Relaxed surfaces of La2CuFeO6 (R-3)

Miller indices refer to the conventional cell with roughly a = 5.6 Å, c = 13.3 Å. A slab's termination, or an adsorbate's site, needn't be the most stable one. Unless it was free, the lattice is the bulk crystal's, which may come from another functional.

A (10-14) slab (4 Cu, 4 Fe, 8 La and 24 O atoms, net moment 12 μB), relaxed in r2SCAN with the first 16 atoms held:
40
Lattice="5.5305 0 0 0 7.7697 0 0 0 26.2584" pbc="T T F"
La 0 1.785 11.762
O 2.438 1.763 11.771
Cu 2.765 3.73 11.765
La 0 5.674 11.769
O 3.092 5.696 11.76
Fe 2.765 7.614 11.765
O 4.291 0.056 12.953
O 1.199 3.932 12.982
O 4.004 3.467 13.305
O 1.566 7.36 13.276
La 2.765 1.738 14.497
O 0.327 1.76 14.488
Fe 0 3.678 14.493
La 2.765 5.618 14.49
O 5.203 5.596 14.499
Cu 0 7.563 14.493
O 3.856 3.706 8.068
O 1.815 7.647 8.065
O 0.188 1.957 9.04
La 2.783 5.822 9.049
Cu 0.128 7.694 8.995
La 2.682 1.838 9.058
Fe 5.33 3.784 9.067
O 5.282 5.647 9.104
O 1.494 3.956 9.98
O 4.002 0.071 10.14
O 4.352 3.572 10.694
O 1.264 7.432 10.688
O 1.502 3.86 15.57
O 3.944 7.72 15.564
O 4.294 3.452 16.118
O 1.272 7.336 16.279
O 2.577 1.566 17.219
La 0.083 1.685 17.2
La 5.512 5.47 17.209
O 3.013 5.645 17.154
Fe 2.965 7.508 17.192
Cu 2.637 3.598 17.263
O 0.95 3.645 18.194
O 4.44 7.586 18.19

A (01-15) slab (5 Cu, 5 Fe, 10 La and 30 O atoms, net moment 15 μB), relaxed in r2SCAN with the first 17 atoms held:
50
Lattice="5.5305 0 0 2.7652 9.1273 0 0 0 27.1079" pbc="T T F"
Cu 5.53 6.438 11.744
O 4.291 7.935 12.19
O 3.092 3.125 12.305
La 5.53 3.107 12.321
O 7.097 7.439 12.465
Fe 2.765 8.907 12.905
O 1.199 1.247 13.346
La 2.765 5.58 13.49
O 5.203 5.562 13.505
O 4.004 0.752 13.621
Cu 2.765 2.249 14.067
O 1.526 3.746 14.512
La 5.53 8.045 14.643
O 3.092 8.063 14.628
O 4.332 3.25 14.787
Fe 5.53 4.718 15.228
O 6.729 6.186 15.668
O 4.728 6.842 7.808
Fe 5.536 8.221 8.469
O 4.225 0.087 8.64
La 5.556 4.868 9.035
O 2.336 5.06 8.952
O 1.421 0.058 9.168
Cu 5.502 1.421 9.394
O 4.258 2.906 9.837
O 5.959 7.204 9.984
La 2.823 7.298 10.009
O 1.363 2.599 10.162
Fe 2.738 3.952 10.438
O 4.041 5.383 10.98
La 2.748 0.795 11.187
O 5.2 0.587 11.261
O 6.803 4.954 11.379
La 5.54 1.388 15.779
O 2.423 1.436 15.91
O 4.014 5.697 15.995
Cu 2.711 7.189 16.385
O 6.974 8.673 16.747
O 5.985 3.888 16.922
La 2.859 3.837 17.077
O 4.21 8.305 17.062
Fe 2.629 0.563 17.675
La 5.447 6.33 18.036
O 3.97 1.784 18.06
O 2.358 6.521 18.245
O 1.082 1.551 18.342
Cu 5.448 3.02 18.608
O 4.367 4.471 18.902
La 8.044 8.766 18.966
O 5.731 8.524 19.189

A (02-21) slab (5 Cu, 5 Fe, 10 La and 30 O atoms, net moment 15 μB), relaxed in r2SCAN with the first 20 atoms held:
50
Lattice="5.5305 0 0 -2.7652 8.9941 0 0 0 27.1342" pbc="T T F"
O 0.327 2.411 11.33
La 2.765 2.412 11.354
O 1.239 6.852 11.643
Fe 2.765 5.683 11.943
O -1.239 4.514 12.244
La 2.765 8.954 12.533
O -0.327 8.954 12.557
O 1.566 4.413 12.802
Cu 0 3.222 13.122
O 3.964 2.03 13.442
La 0 6.484 13.71
O 3.092 6.483 13.686
O 1.239 1.93 14
Fe 2.765 0.761 14.3
O 1.526 8.586 14.601
O -0.327 4.032 14.914
La 2.765 4.032 14.89
O -1.199 8.485 15.158
Cu 2.765 7.294 15.479
O 1.199 6.102 15.799
O 5.282 0.458 7.94
La 2.997 0.747 8.174
O -1.632 5.465 8.224
Cu 2.765 4.065 8.519
O 1.494 2.711 8.685
O 0.38 7.417 8.935
La 2.804 7.34 9.054
O 4.159 2.75 9.202
Fe 0.127 1.641 9.501
O 1.5 0.395 10.004
La -0.129 4.94 10.04
O 2.315 4.844 10.276
O 4.246 0.436 10.456
Cu 0.028 8.119 10.788
O -1.537 6.903 11.097
O 3.074 1.586 15.936
La -0.013 1.687 16.057
O -1.537 6.046 16.358
Fe -0.017 4.827 16.791
O 1.526 3.641 17.031
O 2.321 8.082 17.236
La -0.1 8.069 17.311
O 4.188 3.647 17.483
Cu 2.798 2.322 17.849
O 1.273 1.067 18.076
La 2.702 5.66 18.272
O 0.397 5.91 18.317
O 3.968 0.952 18.677
Fe 5.483 0.05 18.781
O -1.957 7.671 19.408
